Relaxed crystal structures

LiAlSi2O6 (P1), relaxed in r2SCAN+D4:
{"group": "P1", "cell": {"a": 8.606, "b": 4.947, "c": 7.547, "alpha": 89.91, "beta": 114.19, "gamma": 90}, "sites": [["Si", "1a", 0.104, 0.865, 0.096], ["Al", "1a", 0.8949, 0.3649, 0.9087], ["Si", "1a", 0.1024, 0.8426, 0.5015], ["Si", "1a", 0.8846, 0.337, 0.4889], ["Al", "1a", 0.376, 0.8943, 0.9301], ["Si", "1a", 0.6154, 0.3936, 0.0695], ["O", "1a", 0.2563, 0.7445, 0.0451], ["O", "1a", 0.7299, 0.2494, 0.9707], ["O", "1a", 0.0837, 0.1878, 0.0515], ["O", "1a", 0.9255, 0.711, 0.9681], ["O", "1a", 0.1612, 0.8014, 0.324], ["O", "1a", 0.8317, 0.2973, 0.6667], ["O", "1a", 0.0387, 0.5537, 0.5472], ["O", "1a", 0.9441, 1.0541, 0.4273], ["O", "1a", 0.2585, 0.9501, 0.688], ["O", "1a", 0.7242, 0.4468, 0.2989], ["O", "1a", 0.5517, 0.6858, 0.9666], ["O", "1a", 0.4529, 0.2065, 0.0445], ["Li", "1a", 0.2938, 0.3781, 0.1206], ["Li", "1a", 0.7128, 0.8805, 0.911]]}

LiAlSiO4 (I-4), relaxed in r2SCAN+D4:
{"group": "I-4", "cell": {"a": 4.578, "c": 7.584}, "sites": [["Si", "2a", 0, 0, 0], ["Al", "2c", 0, 0.5, 0.25], ["Li", "2d", 0, 0.5, 0.75], ["O", "8g", 0.1756, 0.2277, 0.1255]]}

LiAlSi2O6 (C222), relaxed in r2SCAN+D4:
{"group": "C222", "cell": {"a": 5.238, "b": 9.049, "c": 5.459}, "sites": [["Li", "2a", 0, 0, 0], ["Al", "2b", 0, 0.5, 0], ["Si", "4k", 0.25, 0.25, 0.3316], ["O", "8l", 0.279, 0.1044, 0.1635], ["O", "4h", 0, 0.2284, 0.5]]}

LiAlSi2O6 (C222), relaxed in r2SCAN+D4:
{"group": "C222", "cell": {"a": 5.059, "b": 9.381, "c": 5.517}, "sites": [["Li", "2d", 0, 0, 0.5], ["Al", "2b", 0, 0.5, 0], ["Si", "4k", 0.25, 0.25, 0.3259], ["O", "8l", 0.302, 0.1052, 0.1844], ["O", "4h", 0, 0.2065, 0.5]]}

LiAlSi2O6 (I-4), relaxed in r2SCAN+D4:
{"group": "I-4", "cell": {"a": 4.611, "c": 22.547}, "sites": [["Si", "2a", 0, 0, 0], ["Al", "4f", 0, 0.5, 0.0835], ["Li", "4f", 0, 0.5, 0.9151], ["Si", "4e", 0, 0, 0.3317], ["Si", "2d", 0, 0.5, 0.75], ["O", "8g", 0.1739, 0.2266, 0.0422], ["O", "8g", 0.2697, 0.6657, 0.126], ["O", "8g", 0.3533, 0.251, 0.2095]]}

Al2Si5O13 (C2), relaxed in r2SCAN+D4:
{"group": "C2", "cell": {"a": 8.799, "b": 4.586, "c": 12.956, "beta": 86.71}, "sites": [["Si", "2a", 0, 0, 0], ["Al", "4c", 0.8054, 0.5273, 0.0792], ["Si", "4c", 0.2092, -0.0222, 0.3051], ["Si", "4c", 0.0214, 0.4763, 0.3847], ["O", "4c", 0.1485, 0.2222, 0.0164], ["O", "4c", 0.9436, 0.7881, 0.0922], ["O", "4c", 0.7411, 0.3604, 0.1888], ["O", "4c", 0.0788, 0.2265, 0.3036], ["O", "4c", 0.8638, 0.6113, 0.3481], ["O", "4c", 0.1503, 0.7255, 0.3841], ["O", "2b", 0, 0.3431, 0.5]]}

Li3AlSiO5 (P21), relaxed in r2SCAN+D4:
{"group": "P2_1", "cell": {"a": 5.13, "b": 4.906, "c": 8.168, "beta": 71.62}, "sites": [["Si", "2a", 0.2226, 0, 0.6969], ["Al", "2a", 0.6238, -0.0055, 0.8972], ["Li", "2a", 0.0298, 0.9847, 0.1032], ["Li", "2a", 0.438, 0.9811, 0.3098], ["Li", "2a", 0.8401, 0.9873, 0.4919], ["O", "2a", 0.0332, 0.3893, 0.1301], ["O", "2a", 0.2172, 0.3271, 0.7047], ["O", "2a", 0.4841, 0.3899, 0.2792], ["O", "2a", 0.6039, 0.3506, 0.9164], ["O", "2a", 0.8202, 0.3779, 0.4745]]}

LiAlSi2O6 (I-42d), relaxed in r2SCAN+D4:
{"group": "I-42d", "cell": {"a": 4.601, "c": 22.6}, "sites": [["Al", "4a", 0, 0, 0], ["Li", "4b", 0, 0, 0.5], ["Si", "8c", 0, 0, 0.3344], ["O", "16e", 0.2706, 0.1674, 0.0423], ["O", "8d", 0.6538, 0.25, 0.125]]}

LiAlSi2O6 (I-4), relaxed in r2SCAN:
{"group": "I-4", "cell": {"a": 4.646, "c": 22.569}, "sites": [["Si", "2a", 0, 0, 0], ["Al", "4f", 0, 0.5, 0.0834], ["Li", "4f", 0, 0.5, 0.9153], ["Si", "4e", 0, 0, 0.3319], ["Si", "2d", 0, 0.5, 0.75], ["O", "8g", 0.1707, 0.2267, 0.0422], ["O", "8g", 0.2697, 0.6622, 0.1259], ["O", "8g", 0.3577, 0.2509, 0.2094]]}
